Relaxed structures: Fm-3m Au(111) on Fm-3m Rb2Te(111)

13 cells of Au(111) on 3 of Rb2Te(111), with [3-41] along [1-21]; the film is strained by −0.8% and −0.8% in the plane and +1.2% along its normal. The learned potential PET-MAD placed the film on the substrate, for up to three pairs of terminations. DFT then relaxed up to 6 Å on each side of the interface, with the rest of the substrate held and the rest of the film rigid, and the same atoms of each slab alone.

The interface (Au65Rb24Te12), relaxed in r2SCAN+rVV10:
101
Lattice="0 10.3962 0 -9.0034 -5.1981 0 0 0 43.2" pbc="T T F"
Rb -3.003 -1.728 7.398
Rb -6.004 3.47 7.398
Rb -0.002 3.47 7.398
Te -6.004 0.004 8.579
Te -0.002 0.004 8.579
Te -3.003 5.203 8.579
Rb -5.998 -3.458 9.847
Rb -8.999 1.74 9.847
Rb -2.997 1.74 9.847
Rb -6.002 0 12.282
Rb 0 0 12.282
Rb -3.001 5.198 12.282
Te -6.002 -3.465 13.507
Te -3.001 1.733 13.507
Te 0 6.931 13.507
Rb -3.001 -1.733 14.732
Rb -6.002 3.465 14.732
Rb 0 3.465 14.732
Rb -6.002 -3.465 17.183
Rb -3.001 1.733 17.183
Rb 0 6.931 17.183
Te -3.001 -1.733 18.408
Te -6.002 3.465 18.408
Te 0 3.465 18.408
Rb -6.002 0 19.633
Rb 0 0 19.633
Rb -3.001 5.198 19.633
Rb -3.007 -1.719 22.34
Rb -6.01 3.476 22.395
Rb -0.007 3.478 22.475
Te -5.975 0.013 23.138
Te -3.024 5.239 23.122
Te -0.02 10.381 23.13
Rb -6.03 -3.465 23.261
Rb -8.991 1.73 23.263
Rb -3.008 1.774 23.263
Au -5.093 0.283 25.926
Au -3.673 5.899 25.922
Au -0.237 9.518 25.917
Au -7.881 -0.503 26.044
Au -8.534 -3.262 26.073
Au -3.004 -1.7 26.088
Au -7.154 2.319 26.139
Au -4.405 3.091 26.146
Au -1.608 3.871 26.066
Au -6.447 5.07 26.125
Au -5.762 -2.513 26.259
Au -2.311 1.076 26.251
Au -0.93 6.703 26.262
Au -4.59 -1.311 28.544
Au -1.798 -0.583 28.528
Au -6.679 0.63 28.487
Au -3.943 1.441 28.538
Au -3.197 4.254 28.512
Au -0.435 5.043 28.548
Au -8.078 5.454 28.496
Au -5.272 6.216 28.53
Au -2.567 7.035 28.537
Au -7.374 -2.157 28.565
Au -1.136 2.25 28.556
Au -8.746 2.673 28.551
Au -5.986 3.445 28.566
Au -6.887 -3.823 30.916
Au -8.965 -1.824 30.916
Au -6.195 -1.024 30.916
Au -3.425 -0.225 30.916
Au -0.654 0.575 30.916
Au -8.273 0.975 30.916
Au -5.502 1.775 30.916
Au -2.732 2.574 30.916
Au -7.58 3.774 30.916
Au -4.81 4.574 30.916
Au -2.039 5.373 30.916
Au -4.117 7.373 30.916
Au -1.347 8.172 30.916
Au -8.501 -3.425 33.319
Au -5.731 -2.625 33.319
Au -7.808 -0.626 33.319
Au -5.038 0.174 33.319
Au -2.268 0.974 33.319
Au -7.116 2.173 33.319
Au -4.346 2.973 33.319
Au -1.575 3.773 33.319
Au -6.423 4.972 33.319
Au -3.653 5.772 33.319
Au -0.883 6.572 33.319
Au -2.96 8.571 33.319
Au -0.19 9.371 33.319
Au -7.35 -2.224 35.781
Au -4.579 -1.425 35.781
Au -1.809 -0.625 35.781
Au -6.657 0.574 35.781
Au -3.887 1.374 35.781
Au -1.117 2.174 35.781
Au -8.735 2.574 35.781
Au -5.965 3.373 35.781
Au -3.194 4.173 35.781
Au -0.424 4.973 35.781
Au -8.042 5.373 35.781
Au -5.272 6.172 35.781
Au -2.502 6.972 35.781

The strained slab of Fm-3m Au(111) alone (Au65), relaxed in r2SCAN+rVV10:
65
Lattice="0 10.3962 0 -9.0034 -5.1981 0 0 0 23.04" pbc="T T F"
Au -8.546 -3.311 6.707
Au -5.776 -2.512 6.707
Au -3.006 -1.712 6.707
Au -7.854 -0.512 6.707
Au -5.084 0.288 6.707
Au -2.314 1.087 6.707
Au -7.161 2.287 6.706
Au -4.391 3.087 6.706
Au -1.62 3.886 6.707
Au -6.468 5.086 6.706
Au -3.698 5.885 6.707
Au -0.928 6.686 6.706
Au -0.235 9.485 6.707
Au -7.385 -2.105 9.145
Au -4.615 -1.305 9.145
Au -1.845 -0.506 9.145
Au -6.693 0.694 9.145
Au -3.923 1.494 9.144
Au -1.152 2.293 9.145
Au -8.771 2.693 9.144
Au -6 3.493 9.145
Au -3.23 4.292 9.145
Au -0.46 5.092 9.145
Au -8.078 5.492 9.145
Au -5.308 6.292 9.145
Au -2.538 7.091 9.145
Au -6.92 -3.715 11.524
Au -8.997 -1.716 11.524
Au -6.227 -0.916 11.524
Au -3.457 -0.117 11.524
Au -0.686 0.683 11.524
Au -8.305 1.083 11.524
Au -5.534 1.883 11.524
Au -2.764 2.682 11.524
Au -7.612 3.882 11.524
Au -4.842 4.682 11.524
Au -2.072 5.481 11.524
Au -4.149 7.48 11.524
Au -1.379 8.28 11.524
Au -8.533 -3.317 13.927
Au -5.763 -2.517 13.927
Au -2.993 -1.717 13.927
Au -7.84 -0.518 13.927
Au -5.07 0.282 13.927
Au -2.3 1.082 13.927
Au -7.148 2.281 13.927
Au -4.378 3.081 13.927
Au -1.607 3.881 13.927
Au -6.455 5.08 13.927
Au -3.685 5.88 13.927
Au -0.915 6.679 13.927
Au -0.222 9.479 13.927
Au -7.382 -2.116 16.389
Au -4.612 -1.317 16.389
Au -1.841 -0.517 16.389
Au -6.689 0.682 16.389
Au -3.919 1.482 16.389
Au -1.149 2.282 16.389
Au -8.767 2.682 16.389
Au -5.997 3.481 16.389
Au -3.227 4.281 16.389
Au -0.456 5.081 16.389
Au -8.075 5.481 16.389
Au -5.304 6.28 16.389
Au -2.534 7.08 16.389
